Relaxed point defects in Y6WO12 (R-3)

Each is one defect in a periodic cell, named by the atoms that it adds and removes. Nearby atoms may have rearranged, and its site needn't be the most stable one. Unless it was free, the lattice is the bulk crystal's, which may come from another functional.

O in place of one W atom (O49W3Y24, charge -6), loosely relaxed in r2SCAN:
76
Lattice="-4.8811 -8.4543 0 4.8811 -8.4543 0 0 -5.6362 12.4322" pbc="T T T"
Y 0.78 -13.625 0.214
Y -2.366 -10.856 0.169
Y 1.558 -9.501 0.156
O -1.241 -12.836 0.677
O 1.977 -11.634 0.7
O -0.706 -9.421 0.659
O 2.687 -7.951 1.111
O 0.583 -2.113 1.091
O -3.094 -6.978 1.237
O 0.307 -15.656 1.406
O -0.719 -6.934 1.933
O 1.613 -5.702 2.076
O -0.706 -4.208 2.097
O -1.948 -10.943 2.583
O 1.211 -9.772 2.642
O 0.709 -13.134 2.652
Y -0.807 -9.092 2.843
Y -1.467 -13.01 2.876
Y 2.244 -11.676 2.883
W 0.007 -5.651 3.053
Y -4.032 -10.596 3.196
Y 2.59 -8.135 3.217
Y 1.241 -15.133 3.376
O 3.655 -10.087 3.734
O -2.84 -8.693 3.761
O -0.945 -14.964 3.866
O 0.605 -7.183 4.164
O -1.636 -5.485 4.156
O 1.017 -4.326 4.166
O -1.119 -12.468 5.178
O 1.603 -11.619 5.175
O -0.51 -9.724 5.161
O -4.108 -10.307 5.636
O 1.163 -15.341 5.675
O 2.875 -8.224 5.674
Y 3.455 -10.272 5.984
Y -2.591 -8.812 6.004
Y -0.905 -14.753 6.064
W -0.008 -11.271 6.186
Y 2.598 -13.789 6.376
Y -3.47 -12.279 6.376
Y 0.846 -7.806 6.393
O 4.087 -12.262 6.729
O -2.941 -14.345 6.766
O -1.22 -7.258 6.753
O 0.505 -12.854 7.197
O -1.605 -10.938 7.23
O 1.07 -10.066 7.239
O -0.993 -18.237 8.211
O 1.634 -17.175 8.229
O -0.664 -15.39 8.254
O 2.86 -13.877 8.629
O -3.663 -12.451 8.639
O 0.795 -7.54 8.66
Y 4.011 -11.978 9.14
Y -2.642 -14.415 9.162
Y -1.431 -7.472 9.181
W -0.006 -16.941 9.337
Y 0.812 -13.449 9.45
Y -2.281 -10.903 9.523
Y 1.439 -9.534 9.529
O 1.94 -11.595 9.742
O -1.223 -12.817 9.755
O -0.726 -9.465 9.801
O -1.575 -16.859 10.34
O 0.883 -15.605 10.298
O 0.71 -18.315 10.37
O -0.579 -20.477 11.243
O 3.384 -15.681 11.289
O -2.769 -14.614 11.279
O 0.783 -13.195 11.625
O -2.015 -11.03 11.71
O 1.255 -9.752 11.705
Y -1.403 -13.145 12.098
Y 2.387 -11.737 12.229
Y -0.808 -9.053 12.233

O in place of one W atom (O49W3Y24, charge -5, atomic moments summing to 0.9 μB), loosely relaxed in r2SCAN:
76
Lattice="-4.8811 -8.4543 0 4.8811 -8.4543 0 0 -5.6362 12.4322" pbc="T T T"
Y 1.584 -9.499 0.141
Y 0.77 -13.547 0.161
Y -2.368 -10.831 0.17
O -1.257 -12.825 0.675
O 1.974 -11.615 0.683
O -0.697 -9.413 0.668
O 2.828 -7.942 1.097
O -3.381 -7.148 1.101
O 0.587 -2.091 1.102
O 0.114 -15.595 1.441
O -0.926 -6.926 2.001
O 1.565 -5.777 2.053
O -0.712 -4.215 2.098
O 0.746 -13.183 2.579
O -1.933 -10.97 2.606
O 1.246 -9.726 2.584
Y -1.459 -13.043 2.858
Y 2.242 -11.657 2.871
Y -0.799 -9.107 2.856
W -0.016 -5.662 3.061
Y -4.026 -10.616 3.208
Y 2.612 -8.143 3.271
Y 1.325 -15.134 3.406
O 3.656 -10.096 3.74
O -2.851 -8.705 3.744
O -0.891 -14.973 3.854
O 0.589 -7.214 4.14
O -1.643 -5.465 4.186
O 1.005 -4.368 4.162
O -1.109 -12.483 5.17
O 1.59 -11.613 5.153
O -0.512 -9.731 5.159
O -4.1 -10.324 5.628
O 2.874 -8.224 5.648
O 1.184 -15.339 5.654
Y 3.459 -10.28 5.991
Y -2.582 -8.829 6.01
Y -0.889 -14.747 6.061
W -0.006 -11.277 6.187
Y 2.607 -13.792 6.403
Y -3.459 -12.292 6.388
Y 0.843 -7.804 6.403
O 4.093 -12.261 6.741
O -2.927 -14.357 6.766
O -1.221 -7.264 6.763
O 0.518 -12.852 7.203
O -1.601 -10.943 7.23
O 1.079 -10.069 7.232
O -0.984 -18.23 8.215
O 1.629 -17.172 8.219
O -0.635 -15.374 8.248
O 2.867 -13.874 8.646
O -3.65 -12.452 8.646
O 0.798 -7.538 8.665
Y 4.019 -11.98 9.133
Y -2.625 -14.424 9.17
Y -1.433 -7.472 9.191
W 0.003 -16.924 9.322
Y 0.82 -13.437 9.465
Y -2.268 -10.911 9.537
Y 1.442 -9.527 9.517
O -1.212 -12.819 9.79
O 1.953 -11.589 9.771
O -0.726 -9.464 9.817
O -1.572 -16.826 10.322
O 0.91 -15.591 10.297
O 0.729 -18.282 10.378
O -0.564 -20.451 11.242
O 3.408 -15.664 11.304
O -2.759 -14.601 11.289
O 0.797 -13.186 11.674
O 1.267 -9.724 11.699
O -2.019 -11.037 11.753
Y -1.398 -13.141 12.115
Y 2.387 -11.687 12.178
Y -0.794 -9.043 12.239
